Relaxed surfaces of LuHf2N2 (R-3m)

Miller indices refer to the conventional cell with roughly a = 3.3 Å, c = 23.9 Å. A slab's termination, or an adsorbate's site, needn't be the most stable one. Unless it was free, the lattice is the bulk crystal's, which may come from another functional.

A (01-15) slab (12 Hf, 6 Lu and 12 N atoms), relaxed in r2SCAN:
30
Lattice="3.2669 0 0 1.6334 9.1757 0 0 0 27.8962" pbc="T T F"
N 3.267 5.065 7.775
Hf 1.633 6.481 7.768
Lu 1.633 3.343 7.926
N 3.267 1.636 8.006
Hf 1.633 0.169 8.215
Hf 3.267 5.144 10.102
N 1.633 3.565 10.178
Lu 3.267 1.923 10.35
N 1.633 0.206 10.386
Hf 1.633 7.805 10.531
Hf 1.633 3.691 12.493
Lu 1.633 0.44 12.73
N 3.267 2.127 12.658
N 1.634 7.937 12.822
Hf 3.267 6.391 12.985
Hf 3.267 2.235 14.912
N 1.633 0.69 15.075
N 3.267 6.499 15.238
Lu 1.634 8.187 15.166
Hf 1.633 4.935 15.404
Hf 1.634 0.822 17.365
Lu 3.267 6.703 17.547
N 1.634 8.42 17.51
N 1.634 5.061 17.718
Hf 3.267 3.483 17.794
Hf 1.634 8.457 19.681
N 3.267 6.99 19.89
Lu 1.634 5.284 19.971
Hf 1.633 2.146 20.129
N 3.267 3.562 20.121

A (01-18) slab (12 Hf, 6 Lu and 12 N atoms), relaxed in r2SCAN:
30
Lattice="3.2669 0 0 0 10.9032 0 0 0 26.385" pbc="T T F"
Hf 0 3.73 7.813
N 1.633 5.218 7.838
Lu 0 6.935 8.122
N 1.633 8.671 8.345
Hf 0 10.067 8.627
Hf 1.633 1.774 9.733
N 0 3.349 9.853
Lu 1.633 5.048 10.205
N 0 6.677 10.36
Hf 1.633 8.239 10.642
Hf 0 10.703 11.672
N 1.633 1.41 11.871
Lu 0 3.08 12.203
N 1.633 4.726 12.489
Hf 0 6.298 12.671
Hf 1.633 8.793 13.714
N 0 10.364 13.896
Lu 1.633 1.108 14.182
N 0 2.777 14.514
Hf 1.633 4.387 14.713
Hf 0 6.852 15.743
N 1.633 8.413 16.025
Lu 0 10.043 16.18
N 1.633 0.838 16.532
Hf 0 2.413 16.652
Hf 1.633 5.023 17.758
N 0 6.419 18.04
Lu 1.633 8.155 18.263
N 0 9.872 18.547
Hf 1.633 0.457 18.572

A (0 1 -1 11) slab (12 Hf, 6 Lu and 12 N atoms), relaxed in r2SCAN:
30
Lattice="3.2669 0 0 1.6334 13.022 0 0 0 25.7195" pbc="T T F"
Hf 3.267 3.142 7.816
N 1.633 4.586 8.085
Lu 3.267 6.235 8.64
N 1.633 7.891 9.124
Hf 1.633 0.824 9.349
Hf 3.267 9.234 9.617
N 3.267 2.392 9.756
Lu 1.633 4.014 10.383
N 3.267 5.606 10.798
Hf 1.633 11.643 11.107
Hf 1.633 7.108 11.323
N 1.633 0.131 11.408
Lu 3.267 1.734 11.995
N 1.633 3.323 12.566
Hf 3.267 9.384 12.691
Hf 3.267 4.891 13.028
N 1.633 10.952 13.154
Lu 3.267 12.54 13.725
N 3.267 1.122 14.311
Hf 1.633 7.166 14.397
Hf 1.633 2.631 14.613
N 3.267 8.668 14.921
Lu 1.633 10.26 15.337
N 3.267 11.882 15.964
Hf 3.267 5.04 16.102
Hf 3.267 0.428 16.371
N 1.633 6.383 16.595
Lu 3.267 8.04 17.08
N 1.633 9.688 17.634
Hf 3.267 11.132 17.904
